Relaxed structures from a DFT study of these cases:
- HfCl4 adsorbed on a full inhibitor layer of pivalic acid (bound by tBuCOOH → C5H9O2* + ½ H2; 3.8 per nm²) on bare Ru(0001)
- the reaction HfCl4 → HfCl3* + Cl* at a full inhibitor layer of pivalic acid (bound by tBuCOOH → C5H9O2* + ½ H2; 3.8 per nm²) on bare Ru(0001)
- the reaction [C5H9O2]* + HfCl4 → Cl* + [C5H9O2]HfCl3* at a full inhibitor layer of pivalic acid (bound by tBuCOOH → C5H9O2* + ½ H2; 3.8 per nm²) on bare Ru(0001)
- HfCl4 adsorbed on a full inhibitor layer of pivalic acid (bound by tBuCOOH → C5H9O2* + ½ H2; 3.8 per nm²), less one molecule per cell, on bare Ru(0001)
- the reaction HfCl4 → HfCl3* + Cl* at a full inhibitor layer of pivalic acid (bound by tBuCOOH → C5H9O2* + ½ H2; 3.8 per nm²), less one molecule per cell, on bare Ru(0001)
- the reaction HfCl4 → HfCl4* (between the inhibitors) at a full inhibitor layer of pivalic acid (bound by tBuCOOH → C5H9O2* + ½ H2; 3.8 per nm²), less one molecule per cell, on bare Ru(0001)
- the reaction [C5H9O2]* + HfCl4 → Cl* + [C5H9O2]HfCl3* at a full inhibitor layer of pivalic acid (bound by tBuCOOH → C5H9O2* + ½ H2; 3.8 per nm²), less one molecule per cell, on bare Ru(0001)

They can include metastable forms and reference structures, such as a clean host or a free molecule. Learned potentials proposed many of the starting structures, and made any amorphous part.

A slab (C30Cl4H54HfO12Ru100), relaxed in r2SCAN+rVV10 with the first 50 atoms held:
201
Lattice="13.485 0 0 -6.7425 11.6784 0 0 0 30" pbc="T T F"
Ru 0 1.557 6
Ru 2.697 1.557 6
Ru 5.394 1.557 6
Ru 8.091 1.557 6
Ru 10.788 1.557 6
Ru -1.349 3.893 6
Ru 1.348 3.893 6
Ru 4.045 3.893 6
Ru 6.742 3.893 6
Ru 9.439 3.893 6
Ru -2.697 6.229 6
Ru 0 6.229 6
Ru 2.697 6.229 6
Ru 5.394 6.229 6
Ru 8.091 6.229 6
Ru -4.046 8.564 6
Ru -1.349 8.564 6
Ru 1.348 8.564 6
Ru 4.045 8.564 6
Ru 6.742 8.564 6
Ru -5.394 10.9 6
Ru -2.697 10.9 6
Ru 0 10.9 6
Ru 2.697 10.9 6
Ru 5.394 10.9 6
Ru 1.348 0.779 8.126
Ru 4.045 0.779 8.126
Ru 6.742 0.779 8.126
Ru 9.439 0.779 8.126
Ru 12.136 0.779 8.126
Ru 0 3.114 8.126
Ru 2.697 3.114 8.126
Ru 5.394 3.114 8.126
Ru 8.091 3.114 8.126
Ru 10.788 3.114 8.126
Ru -1.349 5.45 8.126
Ru 1.348 5.45 8.126
Ru 4.045 5.45 8.126
Ru 6.742 5.45 8.126
Ru 9.439 5.45 8.126
Ru -2.697 7.786 8.126
Ru 0 7.786 8.126
Ru 2.697 7.786 8.126
Ru 5.394 7.786 8.126
Ru 8.091 7.786 8.126
Ru -4.046 10.121 8.126
Ru -1.349 10.121 8.126
Ru 1.348 10.121 8.126
Ru 4.045 10.121 8.126
Ru 6.742 10.121 8.126
Ru 8.089 1.55 10.248
Ru 4.04 3.893 10.25
Ru 6.742 3.899 10.238
Ru -2.7 6.231 10.244
Ru 5.389 6.225 10.237
Ru 2.692 10.898 10.248
Ru -0.008 1.558 10.254
Ru 2.695 1.562 10.256
Ru 5.398 1.561 10.257
Ru 10.787 1.557 10.262
Ru -1.352 3.889 10.264
Ru 1.352 3.89 10.252
Ru 9.448 3.889 10.261
Ru -0.001 6.224 10.259
Ru 2.693 6.233 10.257
Ru 8.086 6.238 10.258
Ru -4.044 8.568 10.277
Ru -1.349 8.565 10.259
Ru 1.351 8.572 10.269
Ru 4.035 8.564 10.25
Ru 6.745 8.562 10.263
Ru -5.394 10.896 10.256
Ru -2.702 10.895 10.26
Ru 0.003 10.9 10.279
Ru 5.399 10.895 10.258
Ru 1.343 0.79 12.318
Ru 4.037 0.808 12.266
Ru 6.713 0.811 12.335
Ru 9.414 0.768 12.27
Ru 12.116 0.764 12.31
Ru 2.687 3.104 12.284
Ru 5.423 3.145 12.291
Ru 8.101 3.134 12.268
Ru 0.039 3.153 12.287
Ru -1.334 5.43 12.293
Ru 1.311 5.436 12.291
Ru 4.008 5.449 12.311
Ru 9.433 5.404 12.265
Ru 6.759 5.461 12.275
Ru 0.006 7.725 12.277
Ru -2.688 7.751 12.317
Ru 2.722 7.772 12.335
Ru 5.418 7.809 12.274
Ru -1.342 10.101 12.316
Ru 4.065 10.107 12.279
Ru 6.707 10.088 12.283
Ru -4.062 10.156 12.342
Ru 10.798 3.102 12.351
Ru 8.107 7.764 12.353
Ru 1.331 10.129 12.357
O 5.798 3.177 14.343
O 1.332 0.597 14.381
O 11.773 0.747 14.382
O 6.229 0.98 14.398
O 10.833 2.778 14.446
O 3.764 5.55 14.394
O -2.838 7.392 14.38
O 8.409 7.455 14.435
O 3.199 7.716 14.393
O -1.188 9.883 14.384
O 1.05 10.005 14.437
O -4.217 10.377 14.444
C 11.068 1.636 14.943
C 5.821 2.05 14.929
C -3.951 7.127 14.922
H 8.648 0.579 15.012
H 9.185 4.427 15.015
C 3.646 6.677 14.96
C -0.076 9.759 14.97
C -4.955 11.256 14.979
H -0.312 7.197 15.242
H 3.21 1.749 15.437
H 7.7 5.305 15.41
H 6.129 10.369 15.42
H 8.532 2.283 15.497
H 1.378 7.65 15.533
H 3.698 3.433 15.601
H 6.21 7.104 15.622
H -2.141 5.124 15.728
H 5.73 5.413 15.732
H 7.312 9.068 15.658
C 8.847 1.291 15.82
C 8.676 5.016 15.786
H 3.712 10.813 15.923
C 0.382 7.642 15.965
C 3.739 2.456 16.082
C 6.883 9.966 16.102
C 10.325 1.268 16.224
C 9.527 6.235 16.171
C 5.664 6.378 16.229
H 4.53 8.902 16.216
H -2.093 11.602 16.188
C 5.19 2.006 16.31
H -2.172 8.683 16.32
C -0.053 9.073 16.34
H -0.058 1.062 16.357
C 4.199 6.782 16.378
C -5.498 10.998 16.38
C -2.554 5.757 16.517
H 8.24 0.98 16.674
H 8.54 4.375 16.661
H -1.878 6.587 16.679
H 1.879 9.942 16.746
C 3.929 11.549 16.698
C 5.207 0.594 16.843
Cl 0.408 4.042 16.819
H -3.941 9.579 16.818
H 6.226 0.222 16.906
H 5.99 3.948 16.898
H 0.375 7.019 16.861
C 4.104 8.192 16.918
C 0.674 0.586 17.005
H 3.22 2.497 17.041
H 10.407 3.288 16.987
H 3.514 4.801 16.983
C -1.409 9.014 17.019
H 6.398 9.701 17.042
H 4.975 11.467 16.972
H 8.015 7.495 17.125
H 3.073 8.469 17.103
H 1.472 1.304 17.195
H 6.138 6.318 17.211
C 10.601 2.277 17.328
C 5.904 2.94 17.289
C 3.478 5.828 17.33
C 0.971 9.693 17.281
C -4.475 10.381 17.315
H -2.597 5.174 17.44
H 2.434 6.136 17.438
C 8.922 6.953 17.381
H -1.7 9.976 17.426
H 6.906 2.573 17.52
H 3.329 11.313 17.58
H 11.639 2.213 17.655
H -3.756 11.122 17.659
H 4.769 0.572 17.845
H -3.85 7.655 17.811
H 0.587 10.598 17.753
H -1.353 8.31 17.855
H 4.65 8.258 17.863
H 0.206 0.339 17.963
H 8.678 6.211 18.147
H 1.206 8.988 18.083
H 9.962 2.064 18.189
H 5.335 2.979 18.221
H -4.985 9.972 18.191
H 3.955 5.883 18.312
Hf 0.695 4.257 19.089
Cl 0.56 6.467 19.742
Cl 2.68 3.303 19.783
Cl -0.986 3.147 20.198

A slab (C30Cl4H54HfO12Ru100), relaxed in r2SCAN+rVV10 with the first 50 atoms held:
201
Lattice="13.485 0 0 -6.7425 11.6784 0 0 0 30" pbc="T T F"
Ru 0 1.557 6
Ru 2.697 1.557 6
Ru 5.394 1.557 6
Ru 8.091 1.557 6
Ru 10.788 1.557 6
Ru -1.349 3.893 6
Ru 1.348 3.893 6
Ru 4.045 3.893 6
Ru 6.742 3.893 6
Ru 9.439 3.893 6
Ru -2.697 6.229 6
Ru 0 6.229 6
Ru 2.697 6.229 6
Ru 5.394 6.229 6
Ru 8.091 6.229 6
Ru -4.046 8.564 6
Ru -1.349 8.564 6
Ru 1.348 8.564 6
Ru 4.045 8.564 6
Ru 6.742 8.564 6
Ru -5.394 10.9 6
Ru -2.697 10.9 6
Ru 0 10.9 6
Ru 2.697 10.9 6
Ru 5.394 10.9 6
Ru 1.348 0.779 8.126
Ru 4.045 0.779 8.126
Ru 6.742 0.779 8.126
Ru 9.439 0.779 8.126
Ru 12.136 0.779 8.126
Ru 0 3.114 8.126
Ru 2.697 3.114 8.126
Ru 5.394 3.114 8.126
Ru 8.091 3.114 8.126
Ru 10.788 3.114 8.126
Ru -1.349 5.45 8.126
Ru 1.348 5.45 8.126
Ru 4.045 5.45 8.126
Ru 6.742 5.45 8.126
Ru 9.439 5.45 8.126
Ru -2.697 7.786 8.126
Ru 0 7.786 8.126
Ru 2.697 7.786 8.126
Ru 5.394 7.786 8.126
Ru 8.091 7.786 8.126
Ru -4.046 10.121 8.126
Ru -1.349 10.121 8.126
Ru 1.348 10.121 8.126
Ru 4.045 10.121 8.126
Ru 6.742 10.121 8.126
Ru 8.092 1.548 10.246
Ru 1.352 3.89 10.25
Ru 6.742 3.898 10.244
Ru -2.694 6.232 10.244
Ru -0.009 1.56 10.254
Ru 2.696 1.564 10.256
Ru 5.4 1.562 10.254
Ru 10.79 1.559 10.264
Ru -1.35 3.892 10.266
Ru 4.029 3.899 10.252
Ru 9.451 3.892 10.26
Ru 0 6.224 10.258
Ru 2.696 6.231 10.253
Ru 5.39 6.232 10.25
Ru 8.089 6.241 10.254
Ru -4.042 8.568 10.274
Ru -1.348 8.568 10.254
Ru 1.349 8.571 10.266
Ru 4.045 8.564 10.255
Ru 6.74 8.567 10.27
Ru -5.396 10.898 10.262
Ru -2.702 10.896 10.258
Ru 0.004 10.899 10.274
Ru 2.698 10.897 10.256
Ru 5.399 10.896 10.257
Ru 1.339 0.792 12.314
Ru 4.038 0.812 12.265
Ru 6.713 0.81 12.331
Ru 9.418 0.762 12.27
Ru 12.112 0.77 12.319
Ru 2.682 3.116 12.29
Ru 5.416 3.137 12.279
Ru 8.106 3.133 12.266
Ru 0.039 3.155 12.289
Ru -1.324 5.433 12.295
Ru 1.33 5.448 12.3
Ru 6.789 5.433 12.268
Ru 9.442 5.407 12.263
Ru 4.024 5.457 12.326
Ru 0.021 7.724 12.276
Ru -2.691 7.758 12.317
Ru 2.666 7.795 12.287
Ru 5.392 7.765 12.343
Ru 8.12 7.774 12.329
Ru -1.339 10.103 12.314
Ru 4.043 10.096 12.285
Ru 6.706 10.108 12.287
Ru -4.06 10.16 12.341
Ru 10.794 3.11 12.351
Ru 1.339 10.125 12.355
O 5.807 3.17 14.32
O 1.327 0.614 14.374
O 11.735 0.77 14.392
O 6.206 0.968 14.391
O 10.769 2.791 14.447
O 4.062 5.633 14.426
O -2.867 7.427 14.375
O 5.427 7.411 14.416
O 8.381 7.469 14.411
O -1.17 9.888 14.381
O 1.067 10.044 14.441
O -4.221 10.395 14.442
C 5.816 2.048 14.914
C -3.982 7.158 14.912
C 11.025 1.657 14.951
H 8.85 4.541 15.05
C 4.671 6.58 15.001
C -0.058 9.77 14.964
C -4.955 11.278 14.975
H 8.59 0.578 15.097
H -0.369 7.201 15.184
H 1.339 7.616 15.332
H 3.224 1.693 15.436
H 6.144 10.394 15.437
H 8.504 2.299 15.531
H 3.652 3.4 15.57
H -2.306 5.004 15.626
H 7.516 5.543 15.643
H 7.316 9.089 15.675
H 3.031 8.419 15.844
C 8.816 1.312 15.877
C 8.502 5.154 15.891
C 0.385 7.62 15.859
H 3.713 10.847 15.949
C 3.73 2.43 16.063
C 6.9 9.994 16.119
C 10.302 1.296 16.247
C 9.501 6.285 16.175
H 4.662 8.958 16.189
H -0.077 1.07 16.341
C 5.198 2.038 16.298
H -2.14 8.646 16.289
C -0.021 9.04 16.307
H -1.997 11.614 16.29
C -2.599 5.697 16.418
H 2.469 5.871 16.449
C -5.484 11.034 16.382
H -1.851 6.478 16.487
C 4.402 6.845 16.483
C 3.88 8.281 16.513
H 5.923 4.031 16.662
H 0.461 6.97 16.733
C 3.923 11.582 16.725
H 8.231 1.04 16.758
Cl 0.363 4.044 16.813
H 8.421 4.508 16.768
H 6.456 7.378 16.783
H -3.882 9.662 16.826
H 1.898 9.944 16.754
C 5.276 0.657 16.91
H 6.31 0.328 16.991
C 0.671 0.622 16.991
H 3.215 2.475 17.025
H 10.298 3.31 17.018
C -1.373 8.96 16.992
H 4.971 11.511 16.995
H 3.759 4.871 17.114
C 3.371 5.886 17.057
H 6.416 9.741 17.065
H 1.455 1.359 17.16
C 5.879 3.077 17.183
H 8.241 7.729 17.242
C 10.58 2.314 17.341
C 5.691 6.809 17.298
C 1 9.631 17.271
C -4.439 10.452 17.316
H 6.895 2.776 17.442
H -2.605 5.157 17.367
C 9.081 7.067 17.426
H -1.66 9.914 17.424
H 6.056 5.798 17.465
H 3.574 8.544 17.527
H 11.636 2.319 17.61
H -3.741 11.221 17.644
H 3.327 11.341 17.607
H -3.578 7.667 17.805
H -1.309 8.235 17.809
H 0.581 10.492 17.794
H 4.838 0.667 17.912
H 0.216 0.382 17.957
H 1.268 8.888 18.025
H 5.312 3.203 18.108
H 3.118 6.216 18.07
H 10.006 2.056 18.235
H 8.792 6.357 18.206
H -4.928 10.04 18.203
H 5.514 7.268 18.276
Hf 0.676 4.269 19.078
Cl 2.674 3.328 19.745
Cl 0.561 6.49 19.693
Cl -0.996 3.179 20.219

A slab (C30H54O12Ru100), relaxed in r2SCAN+rVV10 with the first 50 atoms held:
196
Lattice="13.485 0 0 -6.7425 11.6784 0 0 0 25" pbc="T T F"
Ru 0 1.557 6
Ru 2.697 1.557 6
Ru 5.394 1.557 6
Ru 8.091 1.557 6
Ru 10.788 1.557 6
Ru -1.349 3.893 6
Ru 1.348 3.893 6
Ru 4.045 3.893 6
Ru 6.742 3.893 6
Ru 9.439 3.893 6
Ru -2.697 6.229 6
Ru 0 6.229 6
Ru 2.697 6.229 6
Ru 5.394 6.229 6
Ru 8.091 6.229 6
Ru -4.046 8.564 6
Ru -1.349 8.564 6
Ru 1.348 8.564 6
Ru 4.045 8.564 6
Ru 6.742 8.564 6
Ru -5.394 10.9 6
Ru -2.697 10.9 6
Ru 0 10.9 6
Ru 2.697 10.9 6
Ru 5.394 10.9 6
Ru 1.348 0.779 8.126
Ru 4.045 0.779 8.126
Ru 6.742 0.779 8.126
Ru 9.439 0.779 8.126
Ru 12.136 0.779 8.126
Ru 0 3.114 8.126
Ru 2.697 3.114 8.126
Ru 5.394 3.114 8.126
Ru 8.091 3.114 8.126
Ru 10.788 3.114 8.126
Ru -1.349 5.45 8.126
Ru 1.348 5.45 8.126
Ru 4.045 5.45 8.126
Ru 6.742 5.45 8.126
Ru 9.439 5.45 8.126
Ru -2.697 7.786 8.126
Ru 0 7.786 8.126
Ru 2.697 7.786 8.126
Ru 5.394 7.786 8.126
Ru 8.091 7.786 8.126
Ru -4.046 10.121 8.126
Ru -1.349 10.121 8.126
Ru 1.348 10.121 8.126
Ru 4.045 10.121 8.126
Ru 6.742 10.121 8.126
Ru 8.092 1.548 10.248
Ru 1.351 3.889 10.246
Ru 6.744 3.898 10.244
Ru -2.693 6.233 10.243
Ru 5.389 6.233 10.25
Ru -0.01 1.561 10.252
Ru 2.697 1.563 10.252
Ru 5.4 1.56 10.255
Ru 10.79 1.558 10.263
Ru -1.349 3.892 10.265
Ru 4.031 3.898 10.251
Ru 9.449 3.891 10.259
Ru 0 6.223 10.256
Ru 2.696 6.231 10.25
Ru 8.089 6.24 10.253
Ru -4.042 8.571 10.276
Ru -1.348 8.568 10.255
Ru 1.35 8.571 10.265
Ru 4.046 8.565 10.254
Ru 6.741 8.566 10.271
Ru -5.395 10.896 10.26
Ru -2.699 10.895 10.261
Ru 0.003 10.9 10.277
Ru 2.699 10.896 10.255
Ru 5.398 10.895 10.257
Ru 1.342 0.794 12.306
Ru 4.039 0.811 12.265
Ru 6.715 0.811 12.336
Ru 9.42 0.762 12.27
Ru 12.112 0.77 12.319
Ru 2.683 3.115 12.286
Ru 5.418 3.137 12.28
Ru 8.106 3.133 12.268
Ru 10.795 3.108 12.35
Ru 0.038 3.154 12.287
Ru -1.325 5.436 12.293
Ru 1.329 5.447 12.296
Ru 6.784 5.436 12.267
Ru 9.442 5.407 12.262
Ru 4.024 5.457 12.322
Ru 0.022 7.725 12.274
Ru -2.693 7.759 12.317
Ru 2.667 7.792 12.286
Ru 5.39 7.762 12.345
Ru 8.121 7.774 12.331
Ru -1.335 10.103 12.32
Ru 4.044 10.096 12.286
Ru 6.709 10.109 12.288
Ru -4.06 10.162 12.342
Ru 1.342 10.122 12.358
O 5.791 3.176 14.321
O 1.342 0.642 14.361
O 11.741 0.775 14.397
O 6.229 0.981 14.402
O 10.781 2.799 14.445
O 4.052 5.624 14.419
O 5.431 7.39 14.414
O -2.867 7.45 14.376
O 8.38 7.475 14.413
O -1.158 9.892 14.39
O 1.08 10.031 14.449
O -4.223 10.413 14.447
C 5.824 2.057 14.92
C -3.98 7.172 14.912
C 11.043 1.67 14.958
C 4.661 6.568 14.997
C -0.046 9.767 14.973
C -4.949 11.307 14.971
H 8.613 0.613 15.149
H 8.856 4.556 15.059
H -0.371 7.205 15.201
H 1.338 7.595 15.375
H 6.144 10.432 15.44
H 3.23 1.709 15.491
H 8.533 2.335 15.578
H 3.669 3.414 15.619
H -2.283 5.039 15.629
H 7.525 5.549 15.672
H 7.322 9.134 15.691
H 3.022 8.429 15.808
C 8.849 1.35 15.923
C 8.518 5.166 15.905
C 0.377 7.613 15.888
H 3.743 10.877 15.992
C 3.751 2.444 16.109
C 6.902 10.041 16.126
C 9.511 6.303 16.177
H 4.658 8.951 16.154
H -0.089 1.114 16.301
C 10.342 1.33 16.272
C 5.222 2.047 16.314
H -2.142 8.679 16.295
C -0.017 9.042 16.322
H -1.965 11.623 16.297
C -2.583 5.729 16.421
H 2.462 5.807 16.428
C -5.486 11.089 16.379
H -1.847 6.52 16.484
C 4.377 6.845 16.474
C 3.866 8.286 16.481
H 5.951 4.041 16.678
H 8.28 1.079 16.814
H 8.453 4.521 16.783
H 0.432 6.961 16.762
H 6.423 7.405 16.79
H -3.891 9.717 16.847
H 1.909 9.932 16.776
C 3.951 11.618 16.763
C 5.31 0.664 16.918
H 6.346 0.338 16.988
C 0.664 0.69 16.961
H 10.327 3.351 17.023
C -1.373 8.98 17.002
H 4.995 11.54 17.045
H 1.436 1.442 17.118
H 3.255 2.492 17.081
C 3.346 5.889 17.058
H 6.417 9.794 17.073
C 5.914 3.085 17.193
H 3.762 4.892 17.181
H 8.232 7.74 17.227
C 10.641 2.366 17.348
C 5.661 6.823 17.297
C 1.005 9.63 17.288
C -4.446 10.517 17.326
H 6.933 2.785 17.441
H -2.576 5.195 17.372
C 9.081 7.092 17.42
H -1.649 9.937 17.435
H 6.039 5.816 17.462
H 3.561 8.562 17.491
H 11.705 2.402 17.591
H -3.744 11.285 17.646
H 3.343 11.388 17.641
H -3.587 7.707 17.794
H -1.326 8.252 17.816
H 0.595 10.498 17.807
H 0.21 0.467 17.93
H 4.879 0.665 17.922
H 3.043 6.251 18.044
H 1.264 8.887 18.047
H 5.357 3.207 18.125
H 8.8 6.387 18.207
H -4.939 10.118 18.215
H 10.091 2.105 18.257
H 5.471 7.275 18.275

A slab (C30H54O12Ru100), relaxed in r2SCAN+rVV10 with the first 50 atoms held:
196
Lattice="13.485 0 0 -6.7425 11.6784 0 0 0 25" pbc="T T F"
Ru 0 1.557 6
Ru 2.697 1.557 6
Ru 5.394 1.557 6
Ru 8.091 1.557 6
Ru 10.788 1.557 6
Ru -1.349 3.893 6
Ru 1.348 3.893 6
Ru 4.045 3.893 6
Ru 6.742 3.893 6
Ru 9.439 3.893 6
Ru -2.697 6.229 6
Ru 0 6.229 6
Ru 2.697 6.229 6
Ru 5.394 6.229 6
Ru 8.091 6.229 6
Ru -4.046 8.564 6
Ru -1.349 8.564 6
Ru 1.348 8.564 6
Ru 4.045 8.564 6
Ru 6.742 8.564 6
Ru -5.394 10.9 6
Ru -2.697 10.9 6
Ru 0 10.9 6
Ru 2.697 10.9 6
Ru 5.394 10.9 6
Ru 1.348 0.779 8.126
Ru 4.045 0.779 8.126
Ru 6.742 0.779 8.126
Ru 9.439 0.779 8.126
Ru 12.136 0.779 8.126
Ru 0 3.114 8.126
Ru 2.697 3.114 8.126
Ru 5.394 3.114 8.126
Ru 8.091 3.114 8.126
Ru 10.788 3.114 8.126
Ru -1.349 5.45 8.126
Ru 1.348 5.45 8.126
Ru 4.045 5.45 8.126
Ru 6.742 5.45 8.126
Ru 9.439 5.45 8.126
Ru -2.697 7.786 8.126
Ru 0 7.786 8.126
Ru 2.697 7.786 8.126
Ru 5.394 7.786 8.126
Ru 8.091 7.786 8.126
Ru -4.046 10.121 8.126
Ru -1.349 10.121 8.126
Ru 1.348 10.121 8.126
Ru 4.045 10.121 8.126
Ru 6.742 10.121 8.126
Ru 8.089 1.549 10.248
Ru 4.04 3.893 10.25
Ru 6.743 3.898 10.24
Ru -2.7 6.231 10.243
Ru 5.389 6.225 10.237
Ru 2.692 10.898 10.248
Ru -0.01 1.558 10.253
Ru 2.696 1.562 10.255
Ru 5.398 1.561 10.259
Ru 10.787 1.557 10.262
Ru -1.352 3.888 10.264
Ru 1.351 3.889 10.251
Ru 9.447 3.89 10.261
Ru -0.001 6.225 10.259
Ru 2.693 6.232 10.256
Ru 8.086 6.237 10.259
Ru -4.044 8.568 10.278
Ru -1.349 8.566 10.259
Ru 1.35 8.572 10.27
Ru 4.035 8.564 10.251
Ru 6.745 8.562 10.264
Ru -5.395 10.895 10.255
Ru -2.701 10.895 10.261
Ru 0.003 10.9 10.281
Ru 5.398 10.895 10.259
Ru 1.343 0.791 12.311
Ru 4.037 0.808 12.267
Ru 6.716 0.812 12.34
Ru 9.412 0.767 12.271
Ru 12.113 0.765 12.312
Ru 2.688 3.104 12.282
Ru 5.422 3.144 12.295
Ru 8.103 3.133 12.268
Ru 0.037 3.151 12.285
Ru -1.335 5.429 12.292
Ru 1.312 5.437 12.291
Ru 4.01 5.449 12.309
Ru 9.434 5.403 12.266
Ru 6.761 5.461 12.276
Ru 0.006 7.725 12.277
Ru -2.689 7.752 12.316
Ru 2.722 7.77 12.335
Ru 5.418 7.808 12.274
Ru -1.342 10.101 12.32
Ru 4.064 10.107 12.28
Ru 6.707 10.088 12.283
Ru -4.063 10.157 12.344
Ru 10.795 3.1 12.353
Ru 8.107 7.765 12.354
Ru 1.332 10.128 12.361
O 1.344 0.622 14.367
O 11.755 0.738 14.385
O 6.249 0.989 14.406
O 10.824 2.774 14.45
O 5.78 3.178 14.351
O 3.766 5.546 14.386
O -2.836 7.394 14.376
O 8.412 7.451 14.436
O 3.189 7.709 14.392
O -1.184 9.883 14.39
O 1.054 10.002 14.446
O -4.223 10.391 14.449
C 5.832 2.054 14.939
C -3.947 7.128 14.922
C 11.067 1.637 14.954
C 3.642 6.67 14.957
C -0.072 9.756 14.977
C -4.954 11.281 14.974
H 8.634 0.585 15.135
H 9.185 4.42 15.057
H -0.303 7.199 15.236
H 7.707 5.314 15.438
H 6.132 10.381 15.432
H 3.233 1.708 15.487
H 8.553 2.305 15.566
H 3.699 3.399 15.636
H 1.381 7.645 15.561
H -2.128 5.132 15.741
H 5.72 5.403 15.749
H 6.198 7.096 15.654
H 7.333 9.099 15.686
C 8.682 5.025 15.818
C 8.87 1.321 15.911
C 0.378 7.635 15.975
H 3.736 10.834 15.979
C 3.759 2.426 16.121
C 6.893 9.998 16.118
C 9.538 6.247 16.178
H 4.558 8.882 16.233
H -2.039 11.591 16.21
H -0.1 1.082 16.301
C 10.362 1.293 16.264
C 5.219 1.999 16.33
C 5.644 6.365 16.25
H -2.181 8.696 16.314
C -0.057 9.067 16.349
C 4.176 6.768 16.381
C -5.502 11.053 16.377
C -2.539 5.776 16.523
H 8.543 4.403 16.705
H -1.868 6.613 16.663
C 3.959 11.574 16.748
H 8.295 1.047 16.799
H 1.863 9.967 16.773
H 6.295 0.229 16.885
C 5.269 0.585 16.855
H 5.984 3.953 16.918
H 0.355 7.003 16.866
C 4.083 8.182 16.914
H -3.933 9.661 16.861
C 0.648 0.652 16.962
H 10.42 3.319 17.007
H 3.503 4.784 16.981
H 3.05 8.481 17.045
C -1.419 9.015 17.019
H 5.003 11.483 17.024
H 1.424 1.4 17.122
H 3.251 2.466 17.088
H 8.019 7.509 17.118
H 6.412 9.74 17.063
H 6.106 6.302 17.238
C 10.678 2.322 17.344
C 5.921 2.943 17.307
C 3.431 5.813 17.316
C 0.96 9.685 17.302
C -4.475 10.472 17.333
H 2.375 6.079 17.389
C 8.936 6.984 17.378
H -1.704 9.977 17.429
H 6.93 2.595 17.533
H -2.569 5.213 17.458
H 11.737 2.309 17.61
H 3.355 11.348 17.631
H -3.765 11.231 17.654
H -3.843 7.705 17.788
H 0.559 10.568 17.799
H 0.192 0.428 17.93
H 4.859 0.548 17.868
H 4.583 8.241 17.885
H -1.376 8.307 17.851
H 1.214 8.964 18.084
H 10.098 2.093 18.242
H 5.354 2.968 18.241
H 8.707 6.258 18.162
H -4.984 10.085 18.22
H 3.869 5.884 18.314
